Relaxed structures: GaAs0.1875P0.8125/Al0.25Ga0.75As0.8125P0.1875 on GaAs(001)

Each layer is strained to the substrate's lattice, and an alloy is one quasirandom cell.

A superlattice of the two layers (Al7As24Ga41P24), relaxed in r2SCAN:
96
Lattice="7.9917 0 0 0 7.9917 0 0 0 32.691" pbc="T T T"
Ga 7.934 0.044 0.615
Ga 4.056 7.985 0.631
Ga 0 3.955 0.658
Ga 3.996 4.002 0.676
As 2 0 1.969
P 5.994 0 1.993
P 1.999 3.996 1.99
P 5.993 3.997 1.974
Ga 2.046 2.039 3.329
Ga 5.95 2.012 3.287
Ga 1.992 5.954 3.349
Ga 6 5.981 3.309
P 4.009 5.98 4.642
P 4.011 2.012 4.661
As 7.98 2.01 4.659
P 7.978 5.978 4.656
Ga 4.006 4.002 5.993
Ga 7.983 4.039 6.032
Ga 7.945 7.944 5.987
Ga 4.04 7.986 5.95
P 2.005 4.006 7.326
P 5.987 4.005 7.326
As 2.004 7.984 7.325
P 5.985 7.983 7.327
Ga 5.993 2.007 8.635
Ga 5.987 5.985 8.648
Ga 1.997 2.044 8.676
Ga 2.004 5.95 8.69
P 4.008 2.012 9.971
P 7.978 2.012 9.974
P 4.009 5.98 9.973
P 7.978 5.98 9.977
Ga 7.95 0.001 11.272
Ga 4.008 4.002 11.299
Ga 7.978 3.996 11.315
Ga 4.035 7.985 11.257
P 2.008 4.003 12.611
P 5.982 4.001 12.629
As 2.008 7.985 12.631
P 5.982 7.985 12.612
Ga 5.948 1.996 13.917
Ga 2.045 2.054 13.96
Ga 2.005 5.938 13.997
Ga 5.983 5.994 13.952
P 4.01 2.012 15.296
As 7.978 2.011 15.297
P 4.009 5.98 15.309
P 7.975 5.977 15.287
Ga 3.994 0.004 16.604
Ga 4.051 3.991 16.646
Al 0.005 7.942 16.615
Al 7.937 4.042 16.661
As 1.996 0.003 18.031
As 1.998 3.992 18.005
P 5.994 3.996 18.026
As 5.997 7.99 18.01
Al 1.953 2.014 19.441
Ga 6.031 2.039 19.395
Ga 2.007 5.978 19.417
Ga 5.984 5.95 19.375
As 4.007 2.014 20.788
P 7.974 2.016 20.788
As 4.011 5.979 20.811
As 7.976 5.982 20.795
Al 7.981 0.049 22.138
Ga 4.005 0.007 22.184
Ga 4.045 3.989 22.227
Ga 7.946 3.954 22.185
As 1.987 0.008 23.569
As 6.004 0.006 23.572
As 1.992 3.987 23.569
P 6.002 3.987 23.571
Ga 5.993 2.043 24.941
Ga 5.998 5.947 24.93
Ga 1.999 2.006 24.989
Ga 1.993 5.985 24.977
As 4.011 2.014 26.375
As 7.975 2.014 26.374
As 4.012 5.977 26.375
As 7.974 5.977 26.372
Al 7.98 7.99 27.749
Ga 4.01 0.005 27.771
Ga 4.04 3.989 27.818
Al 7.953 3.996 27.799
As 1.986 0.013 29.162
As 6.006 0.009 29.183
As 1.989 3.984 29.181
P 6.006 3.985 29.164
Ga 5.999 5.937 30.517
Al 1.951 1.996 30.609
Ga 6.039 2.053 30.566
Ga 1.995 5.997 30.56
As 4.009 2.012 31.948
As 4.012 5.979 31.934
P 7.977 2.014 31.957
As 7.978 5.982 31.953
